Relaxed crystal structures

Li2FeSiO4 (Pmn21), relaxed in PBE:
{"group": "Pmn2_1", "cell": {"a": 6.281, "b": 5.367, "c": 5.011}, "sites": [["Li", "4b", 0.2511, 0.1673, 0], ["Fe", "2a", 0, 0.3266, 0.4972], ["Si", "2a", 0, 0.6646, 0.0066], ["O", "2a", 0, 0.3709, 0.905], ["O", "2a", 0, 0.673, 0.3358], ["O", "4b", 0.2158, 0.8113, 0.8985]]}

Fe2O3 (P3121), relaxed in PBE:
{"group": "P3_121", "cell": {"a": 5.653, "c": 8.534}, "sites": [["Fe", "6c", 0.1585, 0.2907, 0.8325], ["O", "6c", 0.5168, 0.4744, 0.8218], ["O", "3a", -0.0003, 0, "1/3"]]}

LiFeSi2O6 (C2/c), relaxed in PBE:
{"group": "C2/c", "cell": {"a": 9.866, "b": 8.913, "c": 5.354, "beta": 111.14}, "sites": [["Li", "4e", 0, 0.2385, 0.25], ["Fe", "4e", 0, 0.8858, 0.25], ["Si", "8f", 0.2963, 0.0874, 0.2643], ["O", "8f", 0.1169, 0.0855, 0.1435], ["O", "8f", 0.3703, 0.2528, 0.3358], ["O", "8f", 0.3545, 0.0047, 0.0486]]}

Fe2O3 (Pbcn), relaxed in PBE:
{"group": "Pbcn", "cell": {"a": 10.038, "b": 5.979, "c": 5.298}, "sites": [["Fe", "8d", 0.1728, 0.1495, 0.2882], ["O", "8d", 0.2283, 0.1262, 0.6336], ["O", "4c", 0, 0.187, 0.25]]}
